Relaxed surfaces of Sr2Rh2Sb (C2/c)

Miller indices refer to the conventional cell with roughly a = 10.3 Å, b = 6.0 Å, c = 8.2 Å, beta = 102.4°. A slab's termination, or an adsorbate's site, needn't be the most stable one. Unless it was free, the lattice is the bulk crystal's, which may come from another functional.

A (20-1) slab (12 Rh, 6 Sb and 12 Sr atoms), relaxed in r2SCAN:
30
Lattice="6.011 0 0 -3.0055 8.6232 0 0 0 28.0529" pbc="T T F"
Sr 0.775 1.466 7.682
Sb -0.575 7.064 8.214
Rh 0.768 4.803 8.335
Sr 3.875 3.893 8.398
Rh 3.78 0.668 8.524
Sr 2.29 6.94 9.871
Rh 5.174 1.505 10.468
Sb 0.649 3.649 10.568
Rh -0.832 5.877 10.588
Sr 2.199 0.446 11.041
Sr 3.791 3.545 12.355
Rh -2.178 6.743 12.764
Sb 5.337 0.317 12.882
Rh 0.809 2.5 12.943
Sr 0.843 5.762 13.278
Sr 2.163 0.184 14.775
Rh 2.196 3.447 15.11
Sb 3.679 5.63 15.171
Rh 2.178 7.827 15.289
Sr -0.786 2.402 15.698
Sr 0.807 5.501 17.011
Rh 3.837 0.07 17.464
Sb 2.357 2.298 17.485
Rh 3.842 4.441 17.585
Sr -2.29 7.63 18.182
Rh -0.774 5.278 19.529
Rh 2.237 1.144 19.718
Sr 5.142 2.054 19.655
Sb 0.575 7.506 19.838
Sr 2.23 4.481 20.371
